Crystal record: MgCu2In2S5 (P1)

This crystal was modelled from MgCu2In2S5 (Cm; itself a constructed crystal) by rearranging the Mg and In atoms into a pattern of space group P1.

Method
VASP relaxed the cell in r2SCAN, with PBE PAW potentials (Mg, S, Cu, In_d), a 500 eV cutoff, Gaussian smearing of 0.02 eV. That geometry also served for the hybrid HSE06 (VASP).

Computing times, on virtual CPUs of a shared AMD EPYC server
Method | k-points | One run
r2SCAN (VASP) | 4×4×2 | not given
r2SCAN (GPAW) | 4×4×2 | 19 min on 8 CPUs
CAM-B3LYP (VASP) | 2×2×1 | not given
HSE06 (VASP) | 2×2×1 | not given
One run is the wall time to compute the 20-atom cell from scratch, at fixed geometry with those k-points, plus any analysis of its bands, orbitals and charges, which differs between methods.

The formation energy's elemental references include the S8 molecule.

Structure
Triclinic, P1 (No. 1), with a = 6.782 Å, b = 6.783 Å, c = 10.449 Å, α = 71.1°, β = 84.1°, γ = 71.4°
Mg (0.507, 0.909, 0.1967), (0.005, 0.601, 0.8083)
In (0.007, 0.411, 0.1917), (0.499, 0.092, 0.8138), (0.007, 0.806, 0.4184), (0.512, 0.297, 0.4174)
S (0.626, 0.712, 0.8082), (0.116, 0.223, 0.8077), (0.618, 0.909, 0.4158), (0.118, 0.410, 0.4189), (0.641, 0.137, 0.0075), (0.144, 0.643, 0.0019), (0.144, 0.836, 0.6134), (0.643, 0.338, 0.6128), (0.617, 0.525, 0.1971), (0.123, 0.020, 0.1962)
Cu (0.999, 0.003, 0.9956), (0.501, 0.500, 0.9964), (0.501, 0.693, 0.6191), (0.001, 0.187, 0.6214)

Properties
Band gap (eV): r2SCAN gives 0.31, HSE06 gives 1.13
Formation energy (eV/atom): r2SCAN gives −0.813
Volume per atom (Å³): r2SCAN gives 21.55
Harmonic-mean electron mass (m_e): r2SCAN gives 0.132

In r2SCAN the gap is nearly direct in this ordered cell; the valence edge is mainly Cu d and S p; the conduction edge is mainly In s, S s and S p. CAM-B3LYP typically makes a semiconductor's gap 2.5 eV too wide. The hybrid CAM-B3LYP in the program VASP disagrees on the band gap, giving 3.91 eV. PBEsol in the program GPAW disagrees on the band gap, giving 0.00 eV.

Stability
At 0 K, the machine-learned potential PET-OMat-S finds no imaginary vibration in a supercell of 80 atoms. In r2SCAN another ordering, of space group Cc, lies 21 meV/atom lower.